Relaxed structures: Fd-3m La2Hf2O7(110) on I-42m Cu2HgGeS4(110)

1 cell of La2Hf2O7(110) on 2 of Cu2HgGeS4(110), with [1-10] along [1-10]; the film is strained by +2.3% and −2.8% in the plane and +0.4% along its normal. The learned potential PET-MAD placed the film on the substrate, for up to three pairs of terminations. DFT then relaxed up to 6 Å on each side of the interface, with the rest of the substrate held and the rest of the film rigid, and the same atoms of each slab alone.

The interface (24 Cu, 12 Ge, 20 Hf, 12 Hg, 20 La, 70 O and 48 S atoms), relaxed in r2SCAN+rVV10:
206
Lattice="4.6348 6.2309 0 -8.3767 6.2309 0 0 0 57.6" pbc="T T F"
S -0.852 0.709 6.767
S -2.723 6.94 6.767
Cu -4.664 6.711 7.554
Cu 1.842 6.712 7.554
S -1.59 4.013 8.647
Ge -1.927 6.239 8.646
Ge 4.579 6.239 8.646
S -3.461 10.244 8.647
S -6.252 6.873 8.943
S 0.254 6.873 8.943
Hg -3.766 3.097 9.165
Hg -5.637 9.328 9.165
S -1.092 0.829 10.513
S -2.963 7.06 10.513
Cu -1.001 3.138 10.676
Cu -2.872 9.368 10.676
Cu -5.051 6.194 10.796
Cu 1.454 6.194 10.796
S 1.155 3.945 10.94
S -0.716 10.176 10.94
Hg 0 0 12.68
Ge -4.188 3.115 12.68
Ge 2.317 3.115 12.68
S -2.01 3.673 12.68
Hg -1.871 6.231 12.68
S -5.967 7.1 12.68
S 0.539 7.1 12.68
S -3.881 9.904 12.68
S -5.324 3.96 14.428
S 1.182 3.96 14.428
Cu -0.936 3.115 14.622
Cu -5.124 6.231 14.622
Cu 1.382 6.231 14.622
Cu -2.806 9.346 14.622
S -1.135 0.844 14.816
S -3.006 7.075 14.816
Ge 0 0 16.563
Hg -4.188 3.115 16.563
Hg 2.317 3.115 16.563
S -1.779 3.984 16.563
Ge -1.871 6.231 16.563
S -6.199 6.789 16.563
S 0.307 6.789 16.563
S -3.65 10.215 16.563
S -1.135 0.844 18.31
S -3.006 7.075 18.31
Cu -0.936 3.115 18.504
Cu -5.124 6.231 18.504
Cu 1.382 6.231 18.504
Cu -2.806 9.346 18.504
S -5.323 3.96 18.698
S 1.182 3.96 18.698
Hg 0 0 20.446
Ge -4.188 3.115 20.446
Ge 2.317 3.115 20.446
S -2.01 3.673 20.446
Hg -1.871 6.231 20.446
S -5.967 7.1 20.446
S 0.539 7.1 20.446
S -3.881 9.904 20.446
S -5.323 3.96 22.193
S 1.182 3.96 22.193
Cu -0.936 3.115 22.387
Cu -5.124 6.231 22.387
Cu 1.382 6.231 22.387
Cu -2.806 9.346 22.387
S -1.135 0.844 22.581
S -3.006 7.075 22.581
Ge 0 0 24.329
Hg -4.188 3.115 24.329
Hg 2.317 3.115 24.329
S -1.779 3.984 24.329
Ge -1.871 6.231 24.329
S -6.199 6.789 24.329
S 0.307 6.789 24.329
S -3.65 10.215 24.329
S -2.959 7.052 26.119
S 3.482 7.067 26.096
S 1.091 3.976 26.304
Cu -5.121 6.264 26.3
Cu 1.332 6.283 26.321
Cu -2.736 9.327 26.251
Cu -1.062 3.134 26.381
S -5.262 3.963 26.505
Hg -7.895 6.126 27.818
Ge 2.287 3.187 28.01
Hg -1.511 5.941 27.961
S -3.882 9.955 28.131
S 0.619 7.092 28.322
S -5.778 7.208 28.281
S -2.095 3.567 28.44
Ge 0.23 9.306 28.416
S 1.269 4.083 29.678
Cu -0.821 3.055 30.128
Cu -2.947 9.342 30.174
S -0.817 9.784 30.269
O -4.431 8.998 31.313
O -6.77 6.678 31.501
La 3.932 5.898 31.622
Hf -6.398 8.678 31.684
O -0.328 2.264 31.805
O 1.93 4.463 32.336
La -5.644 5.601 33.322
O 2.502 6.945 33.284
O -3.418 11.217 33.409
O -3.543 6.481 33.541
La -3.304 8.753 33.487
Hf -1.308 2.614 33.621
O -0.811 4.588 33.594
O -5.924 8.278 33.57
O -0.983 9.437 33.586
Hf 0.984 5.547 33.706
O -2.729 3.082 34.95
O -0.156 2.011 35.059
O 0.074 6.767 35.08
O 1.8 4.647 35.225
La -2.402 5.675 35.295
Hf -0.124 8.835 35.319
Hf -6.49 8.731 35.499
La -4.106 11.819 35.517
O -4.734 4.599 35.828
O -6.473 6.717 35.793
O -2.038 8.228 35.813
O -4.541 9.268 35.771
O 1.126 3.026 37.338
O -1.329 4.892 37.313
Hf -5.582 5.654 37.35
O 3.095 6.469 37.329
O 0.633 8.312 37.328
O -2.804 10.825 37.337
La -1.483 2.574 37.376
La 0.851 5.746 37.352
O -3.823 6.748 37.383
Hf -3.281 8.746 37.355
O -4.777 4.606 38.913
O -6.462 6.727 38.911
O -2.043 8.283 38.91
O -4.559 9.281 38.911
Hf 1.823 2.551 39.248
La -2.367 5.666 39.249
La 4.139 5.666 39.248
Hf -0.05 8.784 39.25
O -0.173 2.053 39.586
O -2.689 3.051 39.589
O 1.728 4.606 39.587
O 0.047 6.73 39.589
Hf -1.43 2.551 41.155
O -0.939 4.605 41.153
La -5.62 5.668 41.155
Hf 0.887 5.667 41.156
O -3.423 6.453 41.156
O 2.713 6.729 41.158
O -5.878 8.281 41.156
La -3.303 8.782 41.155
O -0.73 9.286 41.155
O -3.18 11.111 41.155
O -0.172 2.053 42.723
O -2.688 3.051 42.724
O 1.729 4.606 42.725
O 0.044 6.727 42.724
Hf 1.821 2.553 43.062
La -2.367 5.666 43.061
La 4.139 5.667 43.062
Hf -0.048 8.782 43.061
O -4.777 4.606 43.4
O -6.459 6.73 43.402
O -2.044 8.284 43.398
O -4.56 9.282 43.401
La -1.432 2.551 44.968
O 1.141 3.055 44.967
O -1.31 4.88 44.968
Hf -5.619 5.667 44.968
La 0.886 5.668 44.968
O 3.083 6.453 44.969
O -3.793 6.729 44.971
O 0.628 8.281 44.969
Hf -3.301 8.782 44.968
O -2.81 10.836 44.966
O -4.772 4.607 46.505
O -6.484 6.718 46.523
O -2.033 8.265 46.491
O -4.554 9.308 46.523
Hf -6.489 8.736 46.788
La -4.144 11.813 46.807
La -2.367 5.695 47.006
Hf -0.11 8.821 46.987
O -0.158 2.005 47.162
O 1.788 4.609 47.166
O -2.727 3.05 47.327
O 0.054 6.765 47.333
Hf -1.269 2.555 48.667
O -0.833 4.54 48.672
Hf 0.963 5.509 48.689
O -3.521 6.527 48.741
O -5.931 8.315 48.703
La -5.604 5.62 48.849
O -0.941 9.448 48.765
La -3.273 8.787 48.915
O -3.363 11.26 48.858
O 2.581 6.839 48.959
O -0.198 2.126 50.337
O 1.625 4.543 50.327
Hf -6.421 8.71 50.532
La 4.088 5.921 50.66
O -6.603 6.65 50.836
O -4.516 9.275 50.871

The strained slab of Fd-3m La2Hf2O7(110) alone (20 Hf, 20 La and 70 O atoms), relaxed in r2SCAN+rVV10:
110
Lattice="4.6348 6.2309 0 -8.3767 6.2309 0 0 0 33.6" pbc="T T F"
O -6.613 6.652 7.109
O -4.544 9.303 7.085
La 4.04 5.877 7.291
Hf -6.445 8.703 7.421
O -0.211 2.126 7.604
O 1.626 4.556 7.617
O 2.571 6.83 8.982
La -3.319 8.787 9.046
La -5.638 5.646 9.09
O -3.37 11.241 9.094
O -3.529 6.512 9.167
O -5.95 8.313 9.246
O -0.962 9.446 9.165
Hf -1.268 2.534 9.285
O -0.831 4.521 9.28
Hf 0.964 5.497 9.271
O -2.732 3.028 10.608
O 0.056 6.759 10.603
O -0.161 1.978 10.783
O 1.797 4.601 10.782
La -2.369 5.671 10.9
Hf -0.125 8.821 10.914
Hf -6.497 8.727 11.194
La -4.144 11.808 11.169
O -4.744 4.593 11.436
O -6.455 6.705 11.429
O -2.029 8.225 11.444
O -4.548 9.265 11.428
O -1.336 4.889 12.939
La -1.517 2.564 12.992
O 1.121 3.06 12.991
Hf -5.576 5.634 12.987
La 0.837 5.733 12.99
O 3.066 6.453 12.979
O -3.824 6.736 13.02
O 0.61 8.28 12.951
Hf -3.271 8.731 12.986
O -2.805 10.817 12.977
O -4.775 4.591 14.549
O -6.461 6.712 14.547
O -2.042 8.268 14.547
O -4.558 9.266 14.547
Hf 1.824 2.536 14.884
La -2.365 5.651 14.886
La 4.14 5.651 14.885
Hf -0.049 8.769 14.886
O -0.172 2.038 15.222
O -2.688 3.036 15.225
O 1.729 4.591 15.223
O 0.048 6.715 15.225
Hf -1.428 2.536 16.791
O -0.937 4.59 16.79
La -5.619 5.653 16.792
Hf 0.888 5.652 16.792
O -3.421 6.438 16.793
O 2.714 6.715 16.795
O -5.877 8.266 16.792
La -3.302 8.767 16.792
O -0.728 9.271 16.791
O -3.179 11.096 16.792
O -0.171 2.037 18.36
O -2.687 3.036 18.36
O 1.73 4.591 18.362
O 0.045 6.712 18.36
Hf 1.822 2.538 18.699
La -2.365 5.651 18.698
La 4.14 5.651 18.698
Hf -0.047 8.767 18.697
O -4.776 4.591 19.036
O -6.457 6.715 19.038
O -2.043 8.269 19.035
O -4.558 9.267 19.038
La -1.431 2.536 20.605
O 1.143 3.04 20.604
O -1.308 4.865 20.604
Hf -5.618 5.652 20.605
La 0.887 5.653 20.605
O 3.084 6.438 20.605
O -3.791 6.715 20.608
O 0.629 8.266 20.605
Hf -3.299 8.767 20.604
O -2.808 10.821 20.602
O -4.771 4.592 22.142
O -2.032 8.251 22.128
O -6.483 6.704 22.159
O -4.553 9.293 22.16
Hf -6.488 8.72 22.425
La -4.143 11.798 22.444
La -2.366 5.68 22.642
Hf -0.109 8.806 22.624
O -0.156 1.99 22.798
O 1.789 4.594 22.803
O -2.725 3.035 22.963
O 0.055 6.75 22.97
Hf -1.268 2.54 24.303
O -0.832 4.525 24.308
Hf 0.965 5.494 24.326
O -5.93 8.3 24.34
O -3.519 6.511 24.378
O -0.94 9.433 24.402
La -5.602 5.605 24.485
O -3.362 11.245 24.494
O 2.583 6.824 24.596
La -3.272 8.772 24.551
O -0.196 2.111 25.973
O 1.626 4.528 25.964
Hf -6.42 8.695 26.168
La 4.089 5.906 26.297
O -6.601 6.635 26.472
O -4.514 9.26 26.508
